Relaxed structures: Tl2Cr2PbO8

One point defect at a time was put into Tl2Cr2PbO8: O vacancy (site 1 of 2); Cr vacancy; Cr-on-Tl antisite. The perfect cell has 26 atoms. Its lattice was held, and the atoms relaxed.

Tl2Cr2PbO8 (R-3m), relaxed in r2SCAN:
{"group": "R-3m", "cell": {"a": 5.747, "c": 21.722}, "sites": [["Cr", "6c", 0, 0, 0.396], ["O", "6c", 0, 0, 0.3213], ["O", "18h", 0.0195, 0.5097, 0.2459], ["Pb", "3a", 0, 0, 0], ["Tl", "6c", 0, 0, 0.2009]]}

Tl2Cr2PbO8 (R-3m), relaxed in PBEsol:
{"group": "R-3m", "cell": {"a": 5.717, "c": 21.471}, "sites": [["Cr", "6c", 0, 0, 0.3961], ["O", "6c", 0, 0, 0.3205], ["O", "18h", 0.017, 0.5085, 0.2454], ["Pb", "3a", 0, 0, 0], ["Tl", "6c", 0, 0, 0.2]]}

Tl2Cr2PbO8 (R-3m), relaxed in r2SCAN+rVV10:
{"group": "R-3m", "cell": {"a": 5.688, "c": 21.505}, "sites": [["Cr", "6c", 0, 0, 0.397], ["O", "6c", 0, 0, 0.3215], ["O", "18h", 0.0167, 0.5084, 0.2445], ["Pb", "3a", 0, 0, 0], ["Tl", "6c", 0, 0, 0.1996]]}

A neutral O vacancy (site 1 of 2) in Tl2Cr2PbO8 (R-3m), 26-atom cell, spin-polarized, relaxed in r2SCAN:
25
Lattice="-2.8735 4.977 0 2.8735 4.977 0 0 -3.318 -14.4812" pbc="T T T"
O 0 3.318 -14.206
Cr 0 0 -13.078
O 0 -1.563 -12.539
O -1.354 0.782 -12.539
O 1.354 0.782 -12.539
Tl 0 3.318 -11.535
Tl 0 6.636 -10.218
O 0 1.556 -9.233
O -1.526 4.199 -9.233
O 1.526 4.199 -9.233
Cr 0 0 -8.697
O 0 0 -7.058
Pb 0 3.318 -7.065
Cr 0 6.636 -5.512
O -1.423 2.497 -5.4
O 1.423 2.497 -5.4
O 0 4.961 -5.4
Tl 0 0 -4.446
Tl 0 3.318 -2.913
O -1.353 5.855 -1.886
O 1.353 5.855 -1.886
O 0 8.199 -1.886
Cr 0 6.636 -1.342
O 0 3.318 -0.222
Pb 0 0 -0.031

A neutral O vacancy (site 1 of 2) in Tl2Cr2PbO8 (R-3m), 26-atom cell, spin-polarized, relaxed in PBEsol:
25
Lattice="-2.8587 4.9515 0 2.8587 4.9515 0 0 -3.301 -14.3141" pbc="T T T"
O 0 3.301 -14.03
Cr 0 0 -12.929
O 0 -1.568 -12.388
O -1.358 0.784 -12.388
O 1.358 0.784 -12.388
Tl 0 3.301 -11.401
Tl 0 6.602 -10.12
O 0 1.564 -9.118
O -1.504 4.169 -9.118
O 1.504 4.169 -9.118
Cr 0 0 -8.586
O 0 0 -6.95
Pb 0 3.301 -7.034
Cr 0 6.602 -5.407
O -1.412 2.486 -5.326
O 1.412 2.486 -5.326
O 0 4.931 -5.326
Tl 0 0 -4.366
Tl 0 3.301 -2.919
O -1.357 5.818 -1.879
O 1.357 5.818 -1.879
O 0 8.169 -1.879
Cr 0 6.602 -1.335
O 0 3.301 -0.241
Pb 0 0 -0.04

A neutral O vacancy (site 1 of 2) in Tl2Cr2PbO8 (R-3m), 26-atom cell, spin-polarized, relaxed in r2SCAN+rVV10:
25
Lattice="-2.844 4.9259 0 2.844 4.9259 0 0 -3.2839 -14.3365" pbc="T T T"
O 0 3.284 -14.072
Cr 0 0 -12.927
O 0 -1.561 -12.384
O -1.352 0.781 -12.384
O 1.352 0.781 -12.384
Tl 0 3.284 -11.418
Tl 0 6.568 -10.1
O 0 1.555 -9.151
O -1.497 4.148 -9.151
O 1.497 4.148 -9.151
Cr 0 0 -8.615
O 0 0 -6.978
Pb 0 3.284 -7.013
Cr 0 6.568 -5.485
O -1.399 2.476 -5.324
O 1.399 2.476 -5.324
O 0 4.899 -5.324
Tl 0 0 -4.354
Tl 0 3.284 -2.923
O -1.351 5.788 -1.901
O 1.351 5.788 -1.901
O 0 8.128 -1.901
Cr 0 6.568 -1.355
O 0 3.284 -0.216
Pb 0 0 -0.027

A neutral Cr vacancy in Tl2Cr2PbO8 (R-3m), 26-atom cell, relaxed in r2SCAN:
25
Lattice="-2.8735 4.977 0 2.8735 4.977 0 0 -3.318 -14.4812" pbc="T T T"
Pb 0 6.636 -14.452
O 0 3.318 -14.343
O 0 0 -13.351
O 0 -1.351 -12.842
O -1.17 0.676 -12.842
O 1.17 0.676 -12.842
Tl 0 3.318 -11.837
Tl 0 6.636 -10.1
O 0 1.567 -9.105
O -1.517 4.194 -9.105
O 1.517 4.194 -9.105
Cr 0 0 -8.574
O 0 6.636 -7.486
Pb 0 3.318 -7.332
O 0 0 -6.959
Cr 0 6.636 -5.851
O -1.525 2.438 -5.305
O 1.525 2.438 -5.305
O 0 5.079 -5.305
Tl 0 0 -4.333
Tl 0 3.318 -3.017
O -1.358 5.852 -1.998
O 1.358 5.852 -1.998
O 0 8.205 -1.998
Cr 0 6.636 -1.479

A neutral Cr vacancy in Tl2Cr2PbO8 (R-3m), 26-atom cell, relaxed in PBEsol:
25
Lattice="-2.8587 4.9515 0 2.8587 4.9515 0 0 -3.301 -14.3141" pbc="T T T"
Pb 0 6.602 -14.288
O 0 3.301 -14.16
O 0 0 -13.184
O 0 -1.353 -12.676
O -1.172 0.677 -12.676
O 1.172 0.677 -12.676
Tl 0 3.301 -11.67
Tl 0 6.602 -10.003
O 0 1.57 -9.018
O -1.499 4.166 -9.018
O 1.499 4.166 -9.018
Cr 0 0 -8.485
O 0 6.602 -7.422
Pb 0 3.301 -7.245
O 0 0 -6.867
Cr 0 6.602 -5.787
O -1.506 2.431 -5.241
O 1.506 2.431 -5.241
O 0 5.04 -5.241
Tl 0 0 -4.269
Tl 0 3.301 -2.999
O -1.364 5.815 -1.98
O 1.364 5.815 -1.98
O 0 8.177 -1.98
Cr 0 6.602 -1.464

A neutral Cr vacancy in Tl2Cr2PbO8 (R-3m), 26-atom cell, relaxed in r2SCAN+rVV10:
25
Lattice="-2.844 4.9259 0 2.844 4.9259 0 0 -3.2839 -14.3365" pbc="T T T"
Pb 0 6.568 -14.279
O 0 3.284 -14.182
O 0 0 -13.163
O 0 -1.35 -12.65
O -1.169 0.675 -12.65
O 1.169 0.675 -12.65
Tl 0 3.284 -11.658
Tl 0 6.568 -10.067
O 0 1.564 -9.07
O -1.489 4.144 -9.07
O 1.489 4.144 -9.07
Cr 0 0 -8.537
O 0 6.568 -7.433
Pb 0 3.284 -7.265
O 0 0 -6.918
Cr 0 6.568 -5.798
O -1.497 2.419 -5.248
O 1.497 2.419 -5.248
O 0 5.013 -5.248
Tl 0 0 -4.296
Tl 0 3.284 -2.968
O -1.356 5.785 -1.986
O 1.356 5.785 -1.986
O 0 8.134 -1.986
Cr 0 6.568 -1.464

A neutral Cr-on-Tl antisite in Tl2Cr2PbO8 (R-3m), 26-atom cell, spin-polarized, relaxed in r2SCAN:
26
Lattice="-2.8735 4.977 0 2.8735 4.977 0 0 -3.318 -14.4812" pbc="T T T"
O 0 3.318 -14.301
Cr 0 0 -12.898
O 0 -1.568 -12.074
O -1.358 0.784 -12.074
O 1.358 0.784 -12.074
Cr 0 6.636 -11.985
Tl 0 3.318 -11.01
O 0 1.571 -9.058
O -1.513 4.191 -9.058
O 1.513 4.191 -9.058
Cr 0 0 -8.56
O 0 6.636 -7.413
Pb 0 3.318 -7.303
O 0 0 -6.935
Cr 0 6.636 -5.809
O -1.516 2.443 -5.261
O 1.516 2.443 -5.261
O 0 5.069 -5.261
Tl 0 0 -4.499
Tl 0 3.318 -3.131
O -1.36 5.851 -1.992
O 1.36 5.851 -1.992
O 0 8.207 -1.992
Cr 0 6.636 -1.42
Pb 0 0 -0.538
O 0 3.318 -0.059

A neutral Cr-on-Tl antisite in Tl2Cr2PbO8 (R-3m), 26-atom cell, spin-polarized, relaxed in PBEsol:
26
Lattice="-2.8587 4.9515 0 2.8587 4.9515 0 0 -3.301 -14.3141" pbc="T T T"
O 0 3.301 -14.093
Cr 0 0 -12.725
O 0 -1.575 -12.033
O -1.364 0.788 -12.033
O 1.364 0.788 -12.033
Cr 0 6.602 -11.635
Tl 0 3.301 -10.88
O 0 1.573 -8.988
O -1.497 4.165 -8.988
O 1.497 4.165 -8.988
Cr 0 0 -8.48
O 0 6.602 -7.378
Pb 0 3.301 -7.164
O 0 0 -6.853
Cr 0 6.602 -5.773
O -1.496 2.437 -5.226
O 1.496 2.437 -5.226
O 0 5.029 -5.226
Tl 0 0 -4.414
Tl 0 3.301 -3.017
O -1.364 5.814 -1.96
O 1.364 5.814 -1.96
O 0 8.177 -1.96
Cr 0 6.602 -1.384
Pb 0 0 -0.461
O 0 3.301 -0.05

A neutral Cr-on-Tl antisite in Tl2Cr2PbO8 (R-3m), 26-atom cell, spin-polarized, relaxed in r2SCAN+rVV10:
26
Lattice="-2.844 4.9259 0 2.844 4.9259 0 0 -3.2839 -14.3365" pbc="T T T"
O 0 3.284 -14.127
Cr 0 0 -12.779
O 0 -1.548 -11.935
O -1.34 0.774 -11.935
O 1.34 0.774 -11.935
Cr 0 6.568 -11.747
Tl 0 3.284 -10.95
O 0 1.568 -9.014
O -1.486 4.142 -9.014
O 1.486 4.142 -9.014
Cr 0 0 -8.511
O 0 6.568 -7.367
Pb 0 3.284 -7.233
O 0 0 -6.884
Cr 0 6.568 -5.761
O -1.49 2.424 -5.208
O 1.49 2.424 -5.208
O 0 5.004 -5.208
Tl 0 0 -4.441
Tl 0 3.284 -3.065
O -1.357 5.784 -1.97
O 1.357 5.784 -1.97
O 0 8.135 -1.97
Cr 0 6.568 -1.394
Pb 0 0 -0.479
O 0 3.284 -0.088
